Relaxed structures from a DFT study of an adlayer of dmbd on Ru(10-15)

They can include metastable forms and reference structures, such as a clean host or a free molecule. Learned potentials proposed many of the starting structures, and made any amorphous part.

A slab (C24H40Ru100), relaxed in rev-vdW-DF2 with the first 50 atoms held:
164
Lattice="14.2115 0 0 -6.4626 11.9131 0 0 0 25" pbc="T T F"
Ru 7.378 0.919 6
Ru 6.086 3.301 6
Ru 4.793 5.684 6
Ru 3.501 8.067 6
Ru 2.208 10.449 6
Ru 0.273 0.148 6.134
Ru -1.02 2.53 6.134
Ru -2.312 4.913 6.134
Ru -3.605 7.296 6.134
Ru -4.897 9.678 6.134
Ru 4.793 1.058 6.803
Ru 3.501 3.441 6.803
Ru 2.208 5.824 6.803
Ru 0.916 8.206 6.803
Ru -0.377 10.589 6.803
Ru 11.899 0.287 6.937
Ru 10.607 2.67 6.937
Ru 9.314 5.053 6.937
Ru 8.022 7.435 6.937
Ru 6.729 9.818 6.937
Ru 2.208 1.198 7.607
Ru 0.916 3.581 7.607
Ru -0.377 5.963 7.607
Ru -1.669 8.346 7.607
Ru -2.962 10.729 7.607
Ru 9.314 0.427 7.741
Ru 8.022 2.81 7.741
Ru 6.729 5.192 7.741
Ru 5.437 7.575 7.741
Ru 4.144 9.957 7.741
Ru -0.377 1.338 8.411
Ru -1.669 3.72 8.411
Ru -2.962 6.103 8.411
Ru -4.254 8.485 8.411
Ru -5.547 10.868 8.411
Ru 6.729 0.567 8.544
Ru 5.437 2.949 8.544
Ru 4.144 5.332 8.544
Ru 2.852 7.714 8.544
Ru 1.559 10.097 8.544
Ru 11.25 1.477 9.214
Ru 9.957 3.86 9.214
Ru 8.665 6.242 9.214
Ru 7.372 8.625 9.214
Ru 6.08 11.008 9.214
Ru 4.144 0.706 9.348
Ru 2.852 3.089 9.348
Ru 1.559 5.471 9.348
Ru 0.267 7.854 9.348
Ru -1.026 10.237 9.348
Ru 8.672 1.627 10.022
Ru 7.38 4.002 10.017
Ru 6.085 6.386 10.017
Ru 4.792 8.765 10.024
Ru 3.499 11.151 10.025
Ru 1.56 0.841 10.127
Ru 0.27 3.226 10.117
Ru -1.011 5.615 10.119
Ru -2.307 8.003 10.117
Ru -3.597 10.381 10.133
Ru 6.081 1.748 10.772
Ru 4.784 4.134 10.776
Ru 3.49 6.53 10.771
Ru 2.202 8.913 10.764
Ru 0.911 11.293 10.771
Ru 13.17 0.983 10.936
Ru 10.594 5.742 10.947
Ru 11.881 3.354 10.952
Ru 9.304 8.132 10.952
Ru 8.001 10.504 10.966
Ru 3.463 1.881 11.634
Ru 2.175 4.252 11.617
Ru 0.898 6.661 11.618
Ru -1.681 11.425 11.648
Ru 10.569 1.101 11.729
Ru 9.293 3.503 11.727
Ru 7.989 5.883 11.722
Ru 6.702 8.266 11.721
Ru -0.38 9.038 11.657
Ru 5.405 10.642 11.719
Ru 0.889 2.024 12.322
Ru -0.399 4.431 12.316
Ru -1.661 6.806 12.315
Ru -2.987 9.168 12.33
Ru -4.287 11.533 12.342
Ru 7.998 1.252 12.465
Ru 6.654 3.602 12.475
Ru 5.394 6.002 12.456
Ru 4.086 8.396 12.469
Ru 2.748 10.777 12.493
Ru 12.591 2.245 13.148
Ru 11.332 4.634 13.104
Ru 10.06 6.946 13.148
Ru 4.19 3.797 13.243
Ru 8.731 9.325 13.159
Ru 7.399 11.754 13.157
Ru 5.428 1.467 13.32
Ru 2.86 6.151 13.288
Ru 1.583 8.55 13.308
Ru 0.274 10.977 13.326
H 7.371 5.89 14.772
H 7.119 7.974 14.856
H 10.149 1.344 15.042
C 7.979 8.622 15.048
H -1.831 10.64 14.988
H 4.513 11.25 14.971
H 3.674 0.444 15.08
H 8.525 4.598 15.088
C 3.3 4.917 15.126
H 0.622 5.366 15.124
C 10.756 5.996 15.057
C 9.422 6.558 15.127
C 0.056 0.201 15.25
C 12.851 0.416 15.219
C 4.303 1.334 15.177
C -1.105 2.918 15.174
C 9.267 8.006 15.232
C -0.76 10.618 15.201
C 12.273 1.759 15.258
H -0.024 2.843 15.317
H 10.792 4.912 15.285
H -0.139 6.946 15.321
C 2.022 7.055 15.324
H 5.907 10.211 15.284
H 0.723 1.051 15.412
H 2.418 4.323 15.389
H 4.25 4.442 15.436
C 8.258 5.628 15.368
C 3.288 6.35 15.363
H 4.706 8.013 15.369
C 1.987 8.498 15.418
C 5.692 1.222 15.498
H 3.755 2.209 15.534
H -1.515 3.87 15.516
H -2.599 6.537 15.466
C 5.457 11.178 15.535
C -0.089 11.836 15.51
C 0.721 6.334 15.634
H 5.424 6.409 15.597
C 10.835 1.897 15.702
H 10.518 2.948 15.69
H -2.871 8.577 15.671
H 2.916 9.013 15.675
H 7.749 9.462 15.706
H -0.426 9.693 15.671
H -6.043 11.201 15.722
H 7.387 2.568 15.805
C 4.549 7.029 15.836
H -4.048 9.888 15.835
H 8.344 0.709 15.993
H 5.804 3.311 16.045
C -3.897 8.809 15.982
H 1.125 8.891 15.961
H 1.781 10.858 16.017
C 6.374 2.385 16.188
C 1.232 11.776 16.242
H 7.979 5.647 16.44
H 5.211 11.177 16.615
H 10.71 1.513 16.732
H 0.651 6.163 16.725
H 4.516 7.172 16.933
H -3.981 8.595 17.065
H 6.451 2.197 17.276
H 1.048 11.81 17.334

A slab (C24H40Ru100), relaxed in rev-vdW-DF2 with the first 50 atoms held:
164
Lattice="14.2115 0 0 -6.4626 11.9131 0 0 0 25" pbc="T T F"
Ru 7.378 0.919 6
Ru 6.086 3.301 6
Ru 4.793 5.684 6
Ru 3.501 8.067 6
Ru 2.208 10.449 6
Ru 0.273 0.148 6.134
Ru -1.02 2.53 6.134
Ru -2.312 4.913 6.134
Ru -3.605 7.296 6.134
Ru -4.897 9.678 6.134
Ru 4.793 1.058 6.803
Ru 3.501 3.441 6.803
Ru 2.208 5.824 6.803
Ru 0.916 8.206 6.803
Ru -0.377 10.589 6.803
Ru 11.899 0.287 6.937
Ru 10.607 2.67 6.937
Ru 9.314 5.053 6.937
Ru 8.022 7.435 6.937
Ru 6.729 9.818 6.937
Ru 2.208 1.198 7.607
Ru 0.916 3.581 7.607
Ru -0.377 5.963 7.607
Ru -1.669 8.346 7.607
Ru -2.962 10.729 7.607
Ru 9.314 0.427 7.741
Ru 8.022 2.81 7.741
Ru 6.729 5.192 7.741
Ru 5.437 7.575 7.741
Ru 4.144 9.957 7.741
Ru -0.377 1.338 8.411
Ru -1.669 3.72 8.411
Ru -2.962 6.103 8.411
Ru -4.254 8.485 8.411
Ru -5.547 10.868 8.411
Ru 6.729 0.567 8.544
Ru 5.437 2.949 8.544
Ru 4.144 5.332 8.544
Ru 2.852 7.714 8.544
Ru 1.559 10.097 8.544
Ru 11.25 1.477 9.214
Ru 9.957 3.86 9.214
Ru 8.665 6.242 9.214
Ru 7.372 8.625 9.214
Ru 6.08 11.008 9.214
Ru 4.144 0.706 9.348
Ru 2.852 3.089 9.348
Ru 1.559 5.471 9.348
Ru 0.267 7.854 9.348
Ru -1.026 10.237 9.348
Ru 8.671 1.618 10.017
Ru 7.376 4.001 10.025
Ru 6.092 6.387 10.026
Ru 4.794 8.775 10.023
Ru 3.503 11.147 10.02
Ru 1.57 0.849 10.117
Ru 0.279 3.233 10.123
Ru -1.02 5.606 10.13
Ru -2.32 7.985 10.124
Ru -3.605 10.374 10.112
Ru 6.077 1.762 10.772
Ru 4.796 4.145 10.75
Ru 3.497 6.519 10.782
Ru 2.207 8.893 10.767
Ru 0.903 11.278 10.774
Ru 11.887 3.37 10.95
Ru 9.301 8.136 10.938
Ru 13.179 0.98 10.953
Ru 10.591 5.738 10.952
Ru 8.002 10.514 10.961
Ru 3.49 1.896 11.622
Ru 0.875 6.655 11.636
Ru -0.427 9.028 11.622
Ru -1.691 11.402 11.616
Ru 10.576 1.11 11.728
Ru 9.286 3.499 11.719
Ru 2.213 4.276 11.652
Ru 8.004 5.881 11.725
Ru 6.707 8.256 11.719
Ru 5.409 10.653 11.729
Ru 0.927 2.018 12.326
Ru -0.392 4.401 12.338
Ru -1.723 6.767 12.349
Ru -3.005 9.17 12.33
Ru -4.248 11.563 12.314
Ru 7.984 1.228 12.456
Ru 6.665 3.624 12.474
Ru 5.4 5.986 12.473
Ru 4.113 8.402 12.458
Ru 2.784 10.762 12.472
Ru 7.484 11.753 13.124
Ru 12.66 2.184 13.154
Ru 11.268 4.517 13.166
Ru 10.029 6.981 13.155
Ru 8.708 9.373 13.159
Ru 5.462 1.389 13.301
Ru 4.154 3.774 13.294
Ru 2.909 6.199 13.298
Ru 1.524 8.572 13.289
Ru 0.312 10.934 13.251
H 9.565 2.946 14.557
H 6.842 7.16 14.831
H 10.159 0.951 14.914
C 10.218 3.753 14.897
H 3.323 0.38 14.984
H 5.989 8.702 14.982
H -0.331 8.131 15.147
C 7.993 10.362 15.096
C 6.024 0.265 15.194
C -0.769 1.781 15.187
H 2.364 1.84 15.239
C 12.034 2.041 15.196
C 11.563 3.434 15.245
C 9.546 6.868 15.23
C 0.459 8.884 15.188
C 8.11 8.92 15.151
C 4.49 2.221 15.311
H 7.047 3.505 15.322
H 0.208 6.212 15.269
H 8.636 6.265 15.316
C 3.584 6.724 15.3
C 2.204 7.105 15.319
H 4.329 7.518 15.329
C 9.416 8.302 15.259
H 6.967 10.704 15.299
C 5.834 1.688 15.382
H -0.049 2.572 15.403
C 4.263 3.641 15.426
H 9.701 4.543 15.438
H 1.522 5.04 15.402
C 6.846 8.125 15.361
C 1.824 8.516 15.416
H -3.535 10.094 15.433
H 5.065 11.855 15.376
H -0.426 0.799 15.514
C 11.067 0.927 15.537
C 3.286 1.326 15.546
H -1.242 11.5 15.504
H 0.566 11.844 15.496
H -2.677 8.554 15.613
H 3.77 9.499 15.601
H 0.115 9.834 15.596
H -5.446 10.975 15.569
H 7.94 2.013 15.67
C 1.194 6.045 15.716
C 6.99 2.537 15.846
H 3.287 3.916 15.841
H 5.085 4.256 15.805
H 10.393 6.465 15.79
C -3.621 9.075 15.831
H -2.102 5.451 15.87
H 3.878 5.839 15.855
H 2.382 10.538 15.933
C 2.767 9.514 16.049
H -0.803 4.266 16.063
C -1.887 4.405 16.125
H 6.697 7.936 16.442
H 10.762 1.008 16.598
H 3.217 1.087 16.625
H 1.082 6.036 16.818
H 6.904 2.739 16.93
H -3.733 9.141 16.93
H 2.874 9.301 17.13
H -2.185 4.241 17.179

A slab (C24H40Ru100), relaxed in rev-vdW-DF2 with the first 50 atoms held:
164
Lattice="14.2115 0 0 -6.4626 11.9131 0 0 0 25" pbc="T T F"
Ru 7.378 0.919 6
Ru 6.086 3.301 6
Ru 4.793 5.684 6
Ru 3.501 8.067 6
Ru 2.208 10.449 6
Ru 0.273 0.148 6.134
Ru -1.02 2.53 6.134
Ru -2.312 4.913 6.134
Ru -3.605 7.296 6.134
Ru -4.897 9.678 6.134
Ru 4.793 1.058 6.803
Ru 3.501 3.441 6.803
Ru 2.208 5.824 6.803
Ru 0.916 8.206 6.803
Ru -0.377 10.589 6.803
Ru 11.899 0.287 6.937
Ru 10.607 2.67 6.937
Ru 9.314 5.053 6.937
Ru 8.022 7.435 6.937
Ru 6.729 9.818 6.937
Ru 2.208 1.198 7.607
Ru 0.916 3.581 7.607
Ru -0.377 5.963 7.607
Ru -1.669 8.346 7.607
Ru -2.962 10.729 7.607
Ru 9.314 0.427 7.741
Ru 8.022 2.81 7.741
Ru 6.729 5.192 7.741
Ru 5.437 7.575 7.741
Ru 4.144 9.957 7.741
Ru -0.377 1.338 8.411
Ru -1.669 3.72 8.411
Ru -2.962 6.103 8.411
Ru -4.254 8.485 8.411
Ru -5.547 10.868 8.411
Ru 6.729 0.567 8.544
Ru 5.437 2.949 8.544
Ru 4.144 5.332 8.544
Ru 2.852 7.714 8.544
Ru 1.559 10.097 8.544
Ru 11.25 1.477 9.214
Ru 9.957 3.86 9.214
Ru 8.665 6.242 9.214
Ru 7.372 8.625 9.214
Ru 6.08 11.008 9.214
Ru 4.144 0.706 9.348
Ru 2.852 3.089 9.348
Ru 1.559 5.471 9.348
Ru 0.267 7.854 9.348
Ru -1.026 10.237 9.348
Ru 8.669 1.623 10.015
Ru 7.384 4 10.021
Ru 6.087 6.389 10.022
Ru 4.785 8.769 10.022
Ru 3.503 11.149 10.014
Ru 1.569 0.852 10.129
Ru 0.279 3.238 10.113
Ru -1.011 5.62 10.129
Ru -2.315 7.997 10.122
Ru -3.612 10.38 10.123
Ru 3.502 6.529 10.743
Ru 6.076 1.769 10.765
Ru 4.784 4.146 10.784
Ru 2.205 8.902 10.78
Ru 0.894 11.284 10.779
Ru 13.175 0.982 10.941
Ru 9.303 8.127 10.93
Ru 8.003 10.497 10.941
Ru 11.901 3.357 10.954
Ru 10.586 5.752 10.956
Ru 3.479 1.877 11.631
Ru 0.912 6.664 11.629
Ru -0.413 9.049 11.625
Ru -1.696 11.4 11.624
Ru 10.567 1.112 11.732
Ru 9.291 3.494 11.735
Ru 2.21 4.289 11.656
Ru 7.978 5.882 11.727
Ru 6.702 8.261 11.72
Ru 5.422 10.647 11.719
Ru 0.91 2.002 12.317
Ru -0.387 4.455 12.323
Ru -1.686 6.787 12.323
Ru -2.993 9.189 12.325
Ru -4.315 11.567 12.339
Ru 7.965 1.238 12.464
Ru 6.701 3.635 12.458
Ru 5.368 6.025 12.476
Ru 4.087 8.371 12.478
Ru 2.807 10.79 12.454
Ru 11.306 4.599 13.082
Ru 10.024 6.986 13.146
Ru 7.408 11.784 13.124
Ru 12.635 2.246 13.16
Ru 8.705 9.334 13.156
Ru 5.442 1.38 13.284
Ru 4.198 3.816 13.301
Ru 2.831 6.175 13.294
Ru 1.576 8.595 13.321
Ru 0.297 10.975 13.26
H 3.963 11.804 14.767
C -0.363 2.876 14.924
H 6.544 7.431 14.942
H -0.072 3.924 15.043
H 7.738 5.632 15.046
H -0.516 7.631 15.019
C 13.088 0.073 15.11
H 9.957 1.552 15.103
H 0.466 2.179 15.064
H -0.026 5.944 15.129
C 5.313 0.295 15.199
C 12.104 1.156 15.16
C 9.313 7.114 15.24
C -3.473 7.184 15.203
C 8.506 8.336 15.229
H -2.19 11.875 15.238
H 2.831 1.413 15.294
C 12.518 2.517 15.315
C 4.616 2.691 15.326
C 4.958 4.084 15.32
H -2.421 4.542 15.253
C 1.645 7.298 15.306
H -2.96 8.139 15.339
H 4.249 8.408 15.275
C -5.106 9.631 15.271
C 1.116 9.723 15.253
C 10.67 0.768 15.389
C 5.662 1.673 15.394
H 6.014 4.357 15.367
C 2.604 6.223 15.413
C 2.092 8.669 15.403
H 6.506 9.137 15.402
H 6.197 11.011 15.373
H 7.485 2.883 15.476
H 2.503 3.14 15.497
H 9.303 4.973 15.527
C 0.186 6.948 15.518
H -4.035 9.736 15.462
H 1.499 10.713 15.528
H -2.906 6.34 15.594
C 7.04 8.195 15.562
H 0.099 9.522 15.607
H -0.455 11.474 15.605
H 14.008 0.279 15.682
C 8.633 5.83 15.655
H 3.72 10.044 15.71
H 8.509 10.442 15.684
H 7.71 1.165 15.832
C 3.204 2.335 15.759
H 10.55 3.334 15.766
C 11.611 3.596 15.822
H 2.196 5.263 15.751
C 3.498 8.98 15.843
H 4.315 4.754 15.884
H 3.563 6.468 15.879
C 7.021 2.013 15.963
H 10.509 0.498 16.451
H -0.033 6.96 16.604
H 6.917 7.905 16.624
H 8.324 5.879 16.717
H 3.18 2.209 16.858
H 11.847 3.857 16.872
H 3.624 8.733 16.915
H 6.936 2.23 17.044

A slab (C24H40Ru100), relaxed in rev-vdW-DF2 with the first 50 atoms held:
164
Lattice="14.2115 0 0 -6.4626 11.9131 0 0 0 25" pbc="T T F"
Ru 7.378 0.919 6
Ru 6.086 3.301 6
Ru 4.793 5.684 6
Ru 3.501 8.067 6
Ru 2.208 10.449 6
Ru 0.273 0.148 6.134
Ru -1.02 2.53 6.134
Ru -2.312 4.913 6.134
Ru -3.605 7.296 6.134
Ru -4.897 9.678 6.134
Ru 4.793 1.058 6.803
Ru 3.501 3.441 6.803
Ru 2.208 5.824 6.803
Ru 0.916 8.206 6.803
Ru -0.377 10.589 6.803
Ru 11.899 0.287 6.937
Ru 10.607 2.67 6.937
Ru 9.314 5.053 6.937
Ru 8.022 7.435 6.937
Ru 6.729 9.818 6.937
Ru 2.208 1.198 7.607
Ru 0.916 3.581 7.607
Ru -0.377 5.963 7.607
Ru -1.669 8.346 7.607
Ru -2.962 10.729 7.607
Ru 9.314 0.427 7.741
Ru 8.022 2.81 7.741
Ru 6.729 5.192 7.741
Ru 5.437 7.575 7.741
Ru 4.144 9.957 7.741
Ru -0.377 1.338 8.411
Ru -1.669 3.72 8.411
Ru -2.962 6.103 8.411
Ru -4.254 8.485 8.411
Ru -5.547 10.868 8.411
Ru 6.729 0.567 8.544
Ru 5.437 2.949 8.544
Ru 4.144 5.332 8.544
Ru 2.852 7.714 8.544
Ru 1.559 10.097 8.544
Ru 11.25 1.477 9.214
Ru 9.957 3.86 9.214
Ru 8.665 6.242 9.214
Ru 7.372 8.625 9.214
Ru 6.08 11.008 9.214
Ru 4.144 0.706 9.348
Ru 2.852 3.089 9.348
Ru 1.559 5.471 9.348
Ru 0.267 7.854 9.348
Ru -1.026 10.237 9.348
Ru 8.674 1.614 10.015
Ru 7.377 4.005 10.023
Ru 6.089 6.382 10.019
Ru 4.792 8.772 10.017
Ru 3.504 11.147 10.014
Ru 1.573 0.846 10.116
Ru 0.27 3.231 10.116
Ru -1.019 5.609 10.128
Ru -2.319 7.986 10.123
Ru -3.599 10.379 10.113
Ru 6.081 1.755 10.76
Ru 4.795 4.131 10.773
Ru 3.487 6.521 10.784
Ru 2.211 8.894 10.784
Ru 0.91 11.277 10.788
Ru 13.166 0.978 10.949
Ru 11.886 3.367 10.945
Ru 9.294 8.143 10.943
Ru 10.589 5.744 10.953
Ru 7.999 10.523 10.953
Ru 3.487 1.887 11.621
Ru 2.175 4.278 11.613
Ru -0.431 9.022 11.608
Ru -1.694 11.436 11.649
Ru 10.575 1.122 11.724
Ru 9.29 3.507 11.718
Ru 8.006 5.884 11.719
Ru 0.884 6.649 11.663
Ru 6.707 8.258 11.713
Ru 5.411 10.649 11.723
Ru 0.918 2.013 12.314
Ru -0.394 4.404 12.331
Ru -1.724 6.763 12.343
Ru -3.005 9.168 12.322
Ru -4.252 11.566 12.318
Ru 7.96 1.259 12.456
Ru 6.686 3.597 12.471
Ru 5.392 6.009 12.46
Ru 4.127 8.354 12.467
Ru 2.804 10.76 12.519
Ru 7.484 11.751 13.128
Ru 12.666 2.2 13.157
Ru 11.26 4.53 13.171
Ru 10.042 7.01 13.162
Ru 8.701 9.376 13.151
Ru 5.446 1.397 13.298
Ru 4.156 3.792 13.293
Ru 2.896 6.19 13.25
Ru 1.549 8.517 13.315
Ru 0.332 10.955 13.26
H -0.879 8.275 14.733
C -0.057 9 14.733
C 2.137 10.792 14.696
H 7.023 7.101 14.819
H 3.036 11.418 14.811
H 9.653 3.168 14.855
H 5.975 8.512 14.859
H -0.517 10.031 14.86
H 2.289 2.281 15.042
C 10.366 3.971 15.062
C 8.053 8.986 15.136
C 7.812 10.417 15.064
H 1.283 11.43 15.075
C -0.633 1.953 15.166
C 3.432 4.739 15.167
H 3.122 0.749 15.298
H 10.24 1.287 15.284
C 12.184 2.249 15.254
C 4.462 2.447 15.323
H 0.114 2.736 15.301
C 11.739 3.652 15.267
H 6.779 4.118 15.349
C 9.657 7.066 15.265
C 6.873 8.07 15.312
C 9.403 8.488 15.269
C 2.257 9.471 15.34
H 6.76 10.677 15.256
C 5.612 1.575 15.439
C 4.603 3.897 15.374
H 2.439 4.362 15.429
H 8.805 6.401 15.443
H -3.701 10.385 15.402
H 11.611 0.182 15.522
H -0.295 0.975 15.512
H 3.586 5.793 15.467
C 1.118 8.647 15.502
H 4.378 9.702 15.541
C 3.112 1.808 15.594
H -0.545 4.631 15.588
H 9.939 4.817 15.591
H -2.726 8.926 15.641
H -5.687 11.069 15.579
C 11.23 1.188 15.746
H 6.571 2.004 15.744
H 5.871 5.602 15.69
H -1.942 5.691 15.8
H -3.653 6.759 15.806
C -3.712 9.373 15.828
H 5.415 0.597 15.892
C 5.888 4.519 15.861
C -1.58 4.666 15.957
H 0.416 6.679 16.012
H 3.796 8.122 16.102
C 3.551 9.19 16.052
C 1.069 7.46 16.424
H 6.684 7.9 16.39
H 2.058 7.023 16.613
H 2.89 1.87 16.677
H 11.1 1.278 16.842
H 6.01 4.34 16.946
H -3.843 9.459 16.924
H -1.558 4.464 17.046
H 3.503 9.58 17.086
H 0.65 7.768 17.399

A slab (C30H50Ru100), relaxed in rev-vdW-DF2 with the first 50 atoms held:
180
Lattice="14.2115 0 0 -6.4626 11.9131 0 0 0 25" pbc="T T F"
Ru 7.378 0.919 6
Ru 6.086 3.301 6
Ru 4.793 5.684 6
Ru 3.501 8.067 6
Ru 2.208 10.449 6
Ru 0.273 0.148 6.134
Ru -1.02 2.53 6.134
Ru -2.312 4.913 6.134
Ru -3.605 7.296 6.134
Ru -4.897 9.678 6.134
Ru 4.793 1.058 6.803
Ru 3.501 3.441 6.803
Ru 2.208 5.824 6.803
Ru 0.916 8.206 6.803
Ru -0.377 10.589 6.803
Ru 11.899 0.287 6.937
Ru 10.607 2.67 6.937
Ru 9.314 5.053 6.937
Ru 8.022 7.435 6.937
Ru 6.729 9.818 6.937
Ru 2.208 1.198 7.607
Ru 0.916 3.581 7.607
Ru -0.377 5.963 7.607
Ru -1.669 8.346 7.607
Ru -2.962 10.729 7.607
Ru 9.314 0.427 7.741
Ru 8.022 2.81 7.741
Ru 6.729 5.192 7.741
Ru 5.437 7.575 7.741
Ru 4.144 9.957 7.741
Ru -0.377 1.338 8.411
Ru -1.669 3.72 8.411
Ru -2.962 6.103 8.411
Ru -4.254 8.485 8.411
Ru -5.547 10.868 8.411
Ru 6.729 0.567 8.544
Ru 5.437 2.949 8.544
Ru 4.144 5.332 8.544
Ru 2.852 7.714 8.544
Ru 1.559 10.097 8.544
Ru 11.25 1.477 9.214
Ru 9.957 3.86 9.214
Ru 8.665 6.242 9.214
Ru 7.372 8.625 9.214
Ru 6.08 11.008 9.214
Ru 4.144 0.706 9.348
Ru 2.852 3.089 9.348
Ru 1.559 5.471 9.348
Ru 0.267 7.854 9.348
Ru -1.026 10.237 9.348
Ru 8.665 1.624 10.01
Ru 7.389 4.003 10.024
Ru 6.083 6.386 10.002
Ru 4.786 8.768 10.017
Ru 3.499 11.154 10.008
Ru 1.566 0.85 10.137
Ru 0.28 3.242 10.132
Ru -1.016 5.61 10.131
Ru -2.309 8.004 10.132
Ru -3.597 10.385 10.126
Ru 6.09 1.756 10.753
Ru 4.78 4.133 10.787
Ru 3.484 6.523 10.78
Ru 2.202 8.903 10.764
Ru 0.926 11.299 10.779
Ru 13.172 0.985 10.942
Ru 11.888 3.352 10.931
Ru 10.594 5.735 10.933
Ru 9.3 8.126 10.934
Ru 8.012 10.499 10.918
Ru 3.449 1.889 11.637
Ru 0.879 6.641 11.623
Ru -1.692 11.398 11.638
Ru 10.559 1.116 11.717
Ru 9.311 3.496 11.721
Ru 2.183 4.272 11.652
Ru 7.988 5.879 11.723
Ru 6.685 8.259 11.706
Ru -0.396 9.02 11.655
Ru 5.406 10.637 11.723
Ru -0.435 4.42 12.343
Ru -1.658 6.764 12.318
Ru -4.249 11.543 12.323
Ru 0.867 2.031 12.378
Ru 5.39 6.045 12.448
Ru -3.014 9.165 12.379
Ru 7.978 1.247 12.49
Ru 6.678 3.641 12.481
Ru 4.086 8.382 12.462
Ru 2.835 10.761 12.454
Ru 11.246 4.596 13.143
Ru 9.991 7.01 13.101
Ru 8.641 9.308 13.143
Ru 7.437 11.764 13.077
Ru 12.529 2.148 13.178
Ru 0.323 10.956 13.209
Ru 5.351 1.325 13.256
Ru 4.24 3.796 13.254
Ru 2.901 6.16 13.307
Ru 1.547 8.628 13.317
H 1.187 2.123 14.376
H 7.578 6.369 14.389
H -2.67 9.192 14.442
H 7.005 3.7 14.498
H 5.258 10.822 14.497
C 0.459 1.257 14.575
C 8.527 6.874 14.637
C -3.478 8.411 14.62
C 7.176 0.945 14.716
H 7.983 1.714 14.692
C 5.904 3.804 14.743
C 6.145 11.445 14.698
H 11.457 3.753 14.841
C 12.292 0.916 15.106
C 8.323 8.261 15.128
H 7.598 0.023 15.16
H 1.076 0.582 15.199
C -0.795 1.788 15.208
H 0.402 5.489 15.231
C -4.71 9.059 15.181
H 10.164 0.714 15.284
C 5.891 1.301 15.34
C 5.304 2.61 15.334
H 5.782 4.743 15.299
H 9.105 6.259 15.345
C 3.599 6.596 15.323
H -2.976 7.671 15.277
H 6.184 8.501 15.275
C 2.206 9.249 15.326
H 9.099 3.47 15.393
C 11.338 4.786 15.37
C 2.174 6.726 15.369
H -0.595 7.369 15.353
H 4.22 7.49 15.401
C 1.491 8.018 15.419
H 3.296 9.273 15.401
H 6.804 10.938 15.42
H 1.894 4.584 15.508
H -1.946 5.351 15.492
H 1.727 10.137 15.744
H -3.853 10.969 15.662
C 1.366 5.514 15.759
H 4.045 5.726 15.807
H -0.361 9.063 15.801
C 11.012 1.103 15.871
C 0.06 8.055 15.911
C 7.07 8.489 15.932
H -0.846 11.154 15.931
H -0.069 3.646 16.047
H 10.811 2.145 16.13
H 3.282 2.161 16.058
C -4.507 10.212 16.122
H 3.752 3.864 16.184
C 5.304 0.245 16.252
H 4.209 0.256 16.267
C -0.63 2.756 16.346
C 4.125 2.837 16.263
C 9.17 3.999 16.354
C 10.425 4.827 16.396
H -5.445 10.702 16.42
H 8.267 4.62 16.462
H 7.077 9.415 16.521
H 6.934 7.649 16.638
H 11.057 0.519 16.812
H -1.58 3.074 16.792
H 1.168 5.513 16.85
H 0.011 7.776 16.98
H -4.004 9.855 17.043
H -0.043 2.253 17.141
H 9.143 3.262 17.176
H 5.656 0.395 17.291
H 4.432 2.675 17.312
H -1.421 5.601 17.529
C 10.653 5.678 17.577
H 8.757 6.723 17.672
C -2.318 5.994 18.008
C 9.443 6.171 18.333
H 8.869 5.334 18.763
H -2.174 6.64 18.876
H 9.741 6.835 19.155
